Relaxed structures: R-3m NaLuS2(10-14) on P213 RuSi(110)

3 cells of NaLuS2(10-14) on 3 of RuSi(110), with [20-2-1] along [1-11]; the film is strained by +2.9% and −0.7% in the plane and −0.4% along its normal. The learned potential PET-MAD placed the film on the substrate, for up to three pairs of terminations. DFT then relaxed up to 6 Å on each side of the interface, with the rest of the substrate held and the rest of the film rigid, and the same atoms of each slab alone.

The interface (21 Lu, 21 Na, 84 Ru, 42 S and 84 Si atoms), relaxed in r2SCAN+rVV10:
252
Lattice="4.7012 6.6485 0 -9.4023 6.6485 0 0 0 56" pbc="T T F"
Si -1.858 3.233 7.401
Si -6.56 9.882 7.401
Si -1.858 9.882 7.401
Ru 0.525 2.634 7.923
Ru -4.176 9.282 7.923
Ru 0.525 9.282 7.923
Si -7.508 7.293 8.072
Si -2.806 7.293 8.072
Si 1.895 7.293 8.072
Ru -5.184 6.753 8.67
Ru -0.482 6.753 8.67
Ru 4.219 6.753 8.67
Ru -2.796 4.997 8.795
Ru 1.905 4.997 8.795
Ru -2.796 11.646 8.795
Si -5.087 4.452 9.337
Si -0.386 4.452 9.337
Si -5.087 11.101 9.337
Ru -1.781 2.418 9.611
Ru -6.482 9.067 9.611
Ru -1.781 9.067 9.611
Si 0.439 1.733 10.138
Si -4.262 8.382 10.138
Si 0.439 8.382 10.138
Si -6.613 6.608 10.587
Si -1.912 6.608 10.587
Si 2.789 6.608 10.587
Si -2.746 3.952 11.179
Si 1.956 3.952 11.179
Ru -4.156 5.855 11.182
Ru 0.545 5.855 11.182
Si -2.746 10.601 11.179
Ru -4.156 12.504 11.182
Ru -0.555 3.335 11.994
Ru -5.256 9.983 11.994
Ru -0.555 9.983 11.994
Ru -7.604 8.311 12.069
Ru -2.903 8.311 12.069
Ru 1.798 8.311 12.069
Si -0.413 1.078 12.841
Ru -6.487 5.785 12.841
Ru -1.786 5.785 12.841
Ru 2.915 5.785 12.841
Si -5.114 7.727 12.841
Si -0.413 7.727 12.841
Si -4.288 4.986 13.425
Si 0.413 4.986 13.425
Si -4.288 11.635 13.425
Si -1.938 3.324 13.92
Si -6.639 9.973 13.92
Si -1.938 9.973 13.92
Ru 0.565 2.526 14.503
Si -7.465 7.232 14.503
Si -2.763 7.232 14.503
Si 1.938 7.232 14.503
Ru -4.136 9.174 14.503
Ru 0.565 9.174 14.503
Ru -5.266 6.649 15.302
Ru -0.565 6.649 15.302
Ru 4.136 6.649 15.302
Ru -2.915 4.986 15.367
Ru 1.786 4.986 15.367
Ru -2.915 11.635 15.367
Ru -1.786 2.461 16.166
Si -5.114 4.403 16.166
Si -0.413 4.403 16.166
Ru -6.487 9.109 16.166
Ru -1.786 9.109 16.166
Si -5.114 11.051 16.166
Si 0.413 1.662 16.749
Si -4.288 8.311 16.749
Si 0.413 8.311 16.749
Si -6.639 6.649 17.244
Si -1.938 6.649 17.244
Si 2.763 6.649 17.244
Si -2.763 3.908 17.828
Si 1.938 3.908 17.828
Ru -4.136 5.85 17.828
Ru 0.565 5.85 17.828
Si -2.763 10.556 17.828
Ru -4.136 12.498 17.828
Ru -0.565 3.324 18.626
Ru -5.266 9.973 18.626
Ru -0.565 9.973 18.626
Ru -7.616 8.311 18.691
Ru -2.915 8.311 18.691
Ru 1.786 8.311 18.691
Si -0.413 1.078 19.49
Ru -6.487 5.785 19.49
Ru -1.786 5.785 19.49
Ru 2.915 5.785 19.49
Si -5.114 7.727 19.49
Si -0.413 7.727 19.49
Si -4.288 4.986 20.074
Si 0.413 4.986 20.074
Si -4.288 11.635 20.074
Si -1.938 3.324 20.568
Si -6.639 9.973 20.568
Si -1.938 9.973 20.568
Ru 0.565 2.526 21.152
Si -7.465 7.232 21.152
Si -2.763 7.232 21.152
Si 1.938 7.232 21.152
Ru -4.136 9.174 21.152
Ru 0.565 9.174 21.152
Ru -2.915 4.986 22.015
Ru 1.786 4.986 22.015
Ru -5.266 6.649 21.951
Ru -0.565 6.649 21.951
Ru 4.136 6.649 21.951
Ru -2.915 11.635 22.015
Ru -1.786 2.461 22.814
Si -5.114 4.403 22.814
Si -0.413 4.403 22.814
Ru -6.487 9.109 22.814
Ru -1.786 9.109 22.814
Si -5.114 11.051 22.814
Si 0.413 1.662 23.398
Si -4.288 8.311 23.398
Si 0.413 8.311 23.398
Si -6.639 6.649 23.892
Si -1.938 6.649 23.892
Si 2.763 6.649 23.892
Si -2.763 3.908 24.476
Si 1.938 3.908 24.476
Ru -4.136 5.85 24.476
Ru 0.565 5.85 24.476
Si -2.763 10.556 24.476
Ru -4.136 12.498 24.476
Ru -0.555 3.326 25.258
Ru -7.613 8.31 25.333
Ru -2.909 8.308 25.328
Ru 1.797 8.306 25.3
Ru -5.263 9.967 25.264
Ru -0.555 9.974 25.267
Si -0.406 1.055 26.137
Ru -6.5 5.781 26.114
Ru -1.809 5.772 26.099
Ru 2.91 5.772 26.096
Si -0.377 7.688 26.142
Si -5.093 7.691 26.15
Si 0.43 5.035 26.72
Si -4.264 11.657 26.732
Si -4.255 5.045 26.774
Si -6.643 9.914 27.206
Si -1.896 9.966 27.203
Si -1.838 3.362 27.264
Ru 0.701 9.245 27.688
Ru 0.529 2.562 27.765
Ru -4.125 9.199 27.76
Si -7.445 7.214 27.919
Si -2.741 7.194 27.92
Si 1.98 7.227 27.881
Ru -0.45 6.699 28.441
Ru -5.218 6.635 28.522
Ru 4.186 6.65 28.48
Ru 1.823 4.925 28.614
Ru -2.849 11.573 28.639
Ru -2.853 4.947 28.737
Si -0.489 4.46 29.236
Si -5.159 11.074 29.171
Ru -1.635 9.157 29.381
Si -5.113 4.525 29.622
Ru -6.52 9.087 29.551
Ru -1.66 2.436 29.697
Si -4.266 8.235 29.844
Si 0.594 8.341 29.766
Si 0.575 1.426 29.939
Lu -2.612 5.302 31.671
Na 2.732 6.433 31.666
S -3.157 8.098 31.728
S -6.338 10.121 31.864
Lu -6.001 7.488 31.966
Na -3.447 10.945 31.957
S -2.205 2.706 32.092
Lu 0.457 3.257 32.081
S -5.275 4.925 32.12
S -0.063 5.767 32.079
S -8.569 7.089 32.191
Na -0.428 8.648 32.327
S -2.722 5.338 34.58
S -5.861 7.549 34.641
S 0.422 3.099 34.727
Na -6.139 10.465 34.737
Lu -2.221 2.715 34.761
Lu -5.318 4.938 34.796
Na 0.108 5.991 34.813
Lu -8.524 7.123 34.827
Na -3.058 8.217 34.793
S -3.292 11.133 34.848
S 2.949 6.715 34.858
S -0.181 8.936 34.911
S -2.255 2.655 37.455
Na 0.574 3.341 37.532
S -5.389 4.871 37.455
Na -2.56 5.557 37.532
Lu 2.923 6.665 37.532
S -8.523 7.087 37.455
Na -5.694 7.773 37.532
Lu -0.211 8.881 37.532
Lu -3.345 11.097 37.532
S 0.267 6.243 37.608
S -2.867 8.459 37.608
S -6.002 10.675 37.608
S 2.893 6.611 40.21
S -0.241 8.827 40.21
S -3.375 11.043 40.21
Na -2.113 2.864 40.286
Na -5.247 5.08 40.286
Lu 0.236 6.188 40.286
Na -8.382 7.297 40.286
Lu -2.898 8.404 40.286
Lu -6.032 10.62 40.286
S 0.713 3.55 40.363
S -2.421 5.766 40.363
S -5.555 7.983 40.363
Lu 0.682 3.495 43.041
Lu -2.452 5.712 43.041
S 0.206 6.134 42.965
Na 3.034 6.82 43.041
Lu -5.586 7.928 43.041
S -2.929 8.35 42.965
Na -0.1 9.036 43.041
S -6.063 10.567 42.965
Na -3.234 11.252 43.041
S -1.974 3.074 43.118
S -5.108 5.29 43.118
S -8.243 7.506 43.118
S 0.65 3.457 45.727
S -2.484 5.673 45.727
S -5.618 7.889 45.727
Lu -1.992 3.044 45.813
Lu -5.126 5.26 45.813
Na 0.333 6.329 45.827
S 3.174 7.024 45.796
Lu -8.26 7.476 45.813
Na -2.802 8.546 45.827
S 0.04 9.24 45.796
Na -5.936 10.762 45.827
S -3.095 11.456 45.796
Lu 3.078 6.89 48.362
Lu -0.056 9.106 48.362
Lu -3.19 11.322 48.362
S -2.088 2.91 48.48
S -5.223 5.126 48.48
S -8.357 7.342 48.48
Na 0.809 3.679 48.578
Na -2.325 5.895 48.578
Na -5.459 8.111 48.578
S 0.502 6.569 48.675
S -2.632 8.786 48.675
S -5.766 11.002 48.675

The strained slab of R-3m NaLuS2(10-14) alone (21 Lu, 21 Na and 42 S atoms), relaxed in r2SCAN+rVV10:
84
Lattice="4.7012 6.6485 0 -9.4023 6.6485 0 0 0 30.24" pbc="T T F"
S -0.03 5.817 6.737
S -3.165 8.033 6.737
S -6.299 10.249 6.737
Na 2.799 6.497 6.826
Na -0.331 8.715 6.825
Na -3.47 10.928 6.824
S -2.129 2.848 6.928
S -5.263 5.064 6.928
S -8.398 7.28 6.928
Lu 0.529 3.284 7.053
Lu -2.606 5.5 7.053
Lu -5.74 7.716 7.053
Lu -2.225 2.712 9.601
S 0.438 3.154 9.61
Lu -5.36 4.928 9.601
S -2.697 5.37 9.61
Na 0.152 6.077 9.583
Lu -8.493 7.144 9.601
S -5.831 7.586 9.61
Na -2.981 8.292 9.582
Na -6.116 10.509 9.583
S 2.976 6.745 9.685
S -0.157 8.961 9.685
S -3.292 11.177 9.685
S -2.241 2.683 12.292
S -5.375 4.899 12.292
S -8.509 7.115 12.292
Na 0.588 3.368 12.368
Na -2.546 5.584 12.368
S 0.28 6.27 12.445
Lu 2.937 6.692 12.368
Na -5.68 7.801 12.368
S -2.854 8.487 12.445
Lu -0.197 8.908 12.368
S -5.988 10.703 12.445
Lu -3.331 11.125 12.368
S 2.907 6.638 15.046
S -0.227 8.855 15.046
S -3.361 11.071 15.046
Na -2.099 2.892 15.123
Na -5.234 5.108 15.123
Lu 0.25 6.216 15.123
Na -8.368 7.324 15.123
Lu -2.885 8.432 15.123
Lu -6.019 10.648 15.123
S 0.727 3.578 15.199
S -2.407 5.794 15.199
S -5.541 8.01 15.199
S 0.219 6.162 17.801
S -2.915 8.378 17.801
S -6.049 10.594 17.801
Lu 0.696 3.523 17.878
Lu -2.438 5.739 17.878
Na 3.048 6.848 17.878
Lu -5.572 7.955 17.878
Na -0.086 9.064 17.878
Na -3.22 11.28 17.878
S -1.961 3.101 17.954
S -5.095 5.317 17.954
S -8.229 7.534 17.954
Lu -1.978 3.072 20.65
S 0.664 3.484 20.564
Lu -5.112 5.288 20.65
S -2.47 5.701 20.564
S 3.188 7.051 20.633
Lu -8.246 7.504 20.65
S -5.605 7.917 20.564
S 0.053 9.268 20.633
S -3.081 11.484 20.633
Na 0.346 6.357 20.663
Na -2.788 8.573 20.663
Na -5.922 10.789 20.663
Lu 3.092 6.917 23.199
Lu -0.042 9.133 23.199
Lu -3.177 11.349 23.199
S -2.075 2.938 23.316
S -5.209 5.154 23.316
S -8.343 7.37 23.316
Na 0.823 3.707 23.414
Na -2.311 5.923 23.414
Na -5.446 8.139 23.414
S 0.516 6.597 23.511
S -2.618 8.813 23.511
S -5.752 11.029 23.511
